Relaxed structures: I4/mmm NbGa3(101) on R-3m SrSn2As2(0001)

5 cells of NbGa3(101) on 6 of SrSn2As2(0001), with [1-3-1] along [10-10]; the film is strained by +5.0% and −1.1% in the plane and −1.2% along its normal. The learned potential PET-MAD placed the film on the substrate, for up to three pairs of terminations. DFT then relaxed up to 6 Å on each side of the interface, with the rest of the substrate held and the rest of the film rigid, and the same atoms of each slab alone.

The strained slab of I4/mmm NbGa3(101) alone (60 Ga and 20 Nb atoms), relaxed in r2SCAN+rVV10:
80
Lattice="0 7.3261 0 -12.6892 0 0 0 0 25.92" pbc="T T F"
Ga -3.338 1.168 6.718
Ga -10.989 2.588 6.733
Ga -5.905 4.076 6.731
Ga -0.793 5.559 6.712
Ga -8.471 6.99 6.736
Nb -0.639 0.784 7.628
Nb -8.267 2.238 7.629
Nb -3.19 3.714 7.625
Nb -10.794 5.173 7.63
Nb -5.734 6.636 7.625
Ga -0.385 3.439 8.039
Ga -2.918 6.359 8.013
Ga -10.525 0.5 8.103
Ga -5.453 1.959 8.051
Ga -7.987 4.889 8.075
Ga -7.583 0.285 9.23
Ga -2.508 1.749 9.225
Ga -10.124 3.214 9.229
Ga -5.044 4.684 9.23
Ga -12.667 6.138 9.224
Ga -4.623 0.169 10.008
Ga -12.242 1.644 10.016
Ga -7.163 3.099 10.015
Ga -2.09 4.571 10.007
Ga -9.699 6.027 10.022
Nb -9.324 1.369 10.973
Nb -4.25 2.835 10.967
Nb -11.86 4.302 10.974
Nb -6.788 5.765 10.972
Nb -1.709 7.232 10.969
Ga -6.431 1.142 11.745
Ga -1.36 2.612 11.744
Ga -8.972 4.071 11.748
Ga -3.893 5.54 11.744
Ga -11.512 7.006 11.745
Ga -3.564 0.905 12.648
Ga -11.178 2.37 12.648
Ga -6.102 3.836 12.648
Ga -1.026 5.301 12.648
Ga -8.64 6.766 12.648
Ga -0.704 0.683 13.497
Ga -8.318 2.148 13.497
Ga -3.242 3.614 13.497
Ga -10.856 5.079 13.497
Ga -5.78 6.544 13.497
Nb -10.515 0.439 14.361
Nb -5.44 1.904 14.361
Nb -0.364 3.369 14.361
Nb -7.978 4.835 14.361
Nb -2.902 6.3 14.361
Ga -7.621 0.203 15.223
Ga -2.545 1.668 15.223
Ga -10.159 3.133 15.223
Ga -5.083 4.599 15.223
Ga -0.007 6.064 15.223
Ga -12.371 1.431 16.104
Ga -7.296 2.896 16.104
Ga -2.22 4.361 16.104
Ga -9.834 5.827 16.104
Ga -4.758 7.292 16.104
Ga -9.523 1.192 16.867
Ga -4.447 2.657 16.867
Ga -12.061 4.123 16.867
Ga -6.985 5.588 16.867
Ga -1.91 7.053 16.867
Nb -6.612 0.959 17.804
Nb -1.537 2.424 17.804
Nb -9.15 3.889 17.804
Nb -4.074 5.355 17.804
Nb -11.688 6.82 17.804
Ga -3.798 0.588 18.78
Ga -11.412 2.054 18.78
Ga -6.336 3.519 18.78
Ga -1.261 4.984 18.78
Ga -8.874 6.449 18.78
Ga -1.241 0.177 19.373
Ga -8.854 1.643 19.373
Ga -3.779 3.108 19.373
Ga -11.392 4.573 19.373
Ga -6.316 6.038 19.373

The interface (24 As, 60 Ga, 20 Nb, 24 Sn and 12 Sr atoms), relaxed in r2SCAN+rVV10:
140
Lattice="0 7.3261 0 -12.6892 0 0 0 0 44.8" pbc="T T F"
Sn -8.461 2.445 7.105
Sn -4.231 2.445 7.105
Sn -0.001 2.445 7.105
Sn -10.575 6.108 7.105
Sn -6.346 6.108 7.105
Sn -2.116 6.108 7.105
As -8.46 0.004 8.492
As -4.23 0.004 8.492
As 0 0.004 8.492
As -10.575 3.667 8.492
As -6.345 3.667 8.492
As -2.115 3.667 8.492
Sr -10.575 1.225 10.422
Sr -6.345 1.225 10.422
Sr -2.116 1.225 10.422
Sr -8.46 4.888 10.422
Sr -4.231 4.888 10.422
Sr -0.001 4.888 10.422
As -8.459 2.442 12.395
As -4.23 2.442 12.395
As 0 2.442 12.395
As -10.574 6.105 12.395
As -6.345 6.105 12.395
As -2.115 6.105 12.395
Sn -8.459 0 13.751
Sn -4.23 0 13.751
Sn 0 0 13.751
Sn -10.574 3.663 13.751
Sn -6.345 3.663 13.751
Sn -2.115 3.663 13.751
Sn -10.574 1.221 15.989
Sn -6.345 1.221 15.989
Sn -2.115 1.221 15.989
Sn -8.459 4.884 15.989
Sn -4.23 4.884 15.989
Sn 0 4.884 15.989
As -8.459 2.442 17.346
As -4.23 2.442 17.346
As 0 2.442 17.346
As -10.574 6.105 17.346
As -6.345 6.105 17.346
As -2.115 6.105 17.346
Sr -8.471 0.077 19.334
Sr -6.384 3.649 19.325
Sr -10.559 3.697 19.342
Sr -2.065 3.662 19.279
Sr -12.682 7.31 19.303
Sr -4.244 7.323 19.279
As -2.107 1.164 21.19
As -4.178 4.843 21.155
As -10.684 1.282 21.342
As -8.464 5.024 21.275
As -6.335 1.214 21.372
As -12.638 4.884 21.362
Sn -4.186 2.42 22.342
Sn -6.271 6.081 22.378
Sn -0.116 2.336 22.694
Sn -2.03 6.101 22.736
Sn -10.602 6.213 22.743
Sn -9.251 2.891 23.187
Ga -3.669 2.453 24.911
Ga -11.214 3.928 24.892
Ga -6.095 5.352 24.912
Ga -0.684 7.132 24.895
Ga -8.525 1.008 24.971
Ga -2.922 5.387 25.693
Ga -0.655 2.464 25.767
Ga -10.705 6.803 25.773
Ga -5.61 0.933 25.89
Ga -8.123 3.884 25.918
Nb -2.707 0.703 26.728
Nb -10.318 2.102 26.747
Nb -5.253 3.614 26.741
Nb -0.166 5.059 26.728
Nb -7.757 6.532 26.724
Ga -10.007 4.855 27.437
Ga -4.837 6.29 27.415
Ga -12.54 0.469 27.492
Ga -7.439 1.92 27.505
Ga -2.393 3.413 27.47
Ga -9.604 0.209 28.405
Ga -4.531 1.688 28.419
Ga -12.146 3.147 28.401
Ga -7.056 4.634 28.427
Ga -2.013 6.082 28.394
Ga -6.704 0.009 29.233
Ga -1.671 1.498 29.222
Ga -9.272 2.955 29.226
Ga -4.192 4.425 29.242
Ga -11.814 5.876 29.218
Nb -11.441 1.232 30.117
Nb -6.368 2.7 30.125
Nb -1.292 4.166 30.122
Nb -8.911 5.626 30.114
Nb -3.83 7.094 30.13
Ga -8.549 0.996 30.97
Ga -3.473 2.461 30.97
Ga -11.086 3.926 30.97
Ga -6.011 5.391 30.97
Ga -0.935 6.856 30.97
Ga -5.681 0.768 31.823
Ga -0.605 2.233 31.823
Ga -8.219 3.698 31.823
Ga -3.143 5.163 31.823
Ga -10.757 6.629 31.823
Ga -2.821 0.546 32.672
Ga -10.434 2.011 32.672
Ga -5.359 3.476 32.672
Ga -0.283 4.941 32.672
Ga -7.896 6.407 32.672
Nb -12.609 0.306 33.491
Nb -7.533 1.772 33.491
Nb -2.457 3.237 33.491
Nb -10.071 4.702 33.491
Nb -4.995 6.167 33.491
Ga -9.69 0.05 34.428
Ga -4.614 1.515 34.428
Ga -12.228 2.98 34.428
Ga -7.152 4.445 34.428
Ga -2.076 5.91 34.428
Ga -1.702 1.357 35.209
Ga -9.315 2.822 35.209
Ga -4.239 4.287 35.209
Ga -11.853 5.753 35.209
Ga -6.777 7.218 35.209
Ga -11.452 1.139 36.356
Ga -6.376 2.604 36.356
Ga -1.301 4.069 36.356
Ga -8.914 5.534 36.356
Ga -3.839 7 36.356
Nb -8.634 0.874 36.855
Nb -3.558 2.339 36.855
Nb -11.171 3.805 36.855
Nb -6.096 5.27 36.855
Nb -1.02 6.735 36.855
Ga -5.922 0.495 37.761
Ga -0.846 1.961 37.761
Ga -8.46 3.426 37.761
Ga -3.384 4.891 37.761
Ga -10.998 6.356 37.761

The strained slab of I4/mmm NbGa3(101) alone (60 Ga and 20 Nb atoms), relaxed in r2SCAN+rVV10:
80
Lattice="0 7.3261 0 -12.6892 0 0 0 0 25.92" pbc="T T F"
Ga -0.277 0.053 6.606
Ga -7.891 1.518 6.606
Ga -2.815 2.984 6.606
Ga -10.429 4.449 6.606
Ga -5.353 5.914 6.606
Ga -5.403 1.048 7.262
Ga -0.327 2.513 7.262
Ga -7.941 3.978 7.262
Ga -2.865 5.443 7.262
Ga -10.478 6.908 7.262
Nb -2.732 0.7 8.202
Nb -10.345 2.165 8.202
Nb -5.27 3.63 8.202
Nb -0.194 5.096 8.202
Nb -7.808 6.561 8.202
Ga -12.5 0.459 9.126
Ga -7.424 1.925 9.126
Ga -2.348 3.39 9.126
Ga -9.962 4.855 9.126
Ga -4.886 6.32 9.126
Ga -9.616 0.253 9.913
Ga -4.541 1.718 9.913
Ga -12.154 3.183 9.913
Ga -7.078 4.648 9.913
Ga -2.003 6.114 9.913
Ga -6.75 0.004 10.758
Ga -1.675 1.469 10.758
Ga -9.288 2.934 10.758
Ga -4.212 4.399 10.758
Ga -11.826 5.864 10.758
Nb -11.481 1.23 11.627
Nb -6.405 2.695 11.627
Nb -1.329 4.16 11.627
Nb -8.943 5.625 11.627
Nb -3.867 7.091 11.627
Ga -8.584 0.985 12.498
Ga -3.509 2.45 12.498
Ga -11.122 3.916 12.498
Ga -6.046 5.381 12.498
Ga -0.971 6.846 12.498
Ga -5.717 0.757 13.351
Ga -0.641 2.223 13.351
Ga -8.255 3.688 13.351
Ga -3.179 5.153 13.351
Ga -10.792 6.618 13.351
Ga -2.857 0.535 14.2
Ga -10.47 2.001 14.2
Ga -5.394 3.466 14.2
Ga -0.319 4.931 14.2
Ga -7.932 6.396 14.2
Nb -12.644 0.296 15.019
Nb -7.569 1.761 15.019
Nb -2.493 3.226 15.019
Nb -10.106 4.692 15.019
Nb -5.031 6.157 15.019
Ga -9.726 0.039 15.955
Ga -4.65 1.504 15.955
Ga -12.264 2.97 15.955
Ga -7.188 4.435 15.955
Ga -2.112 5.9 15.955
Ga -1.737 1.346 16.737
Ga -9.351 2.812 16.737
Ga -4.275 4.277 16.737
Ga -11.889 5.742 16.737
Ga -6.813 7.207 16.737
Ga -11.488 1.128 17.884
Ga -6.412 2.594 17.884
Ga -1.336 4.059 17.884
Ga -8.95 5.524 17.884
Ga -3.874 6.989 17.884
Nb -8.669 0.864 18.383
Nb -3.594 2.329 18.383
Nb -11.207 3.794 18.383
Nb -6.131 5.26 18.383
Nb -1.056 6.725 18.383
Ga -5.958 0.485 19.288
Ga -0.882 1.95 19.288
Ga -8.496 3.415 19.288
Ga -3.42 4.881 19.288
Ga -11.034 6.346 19.288
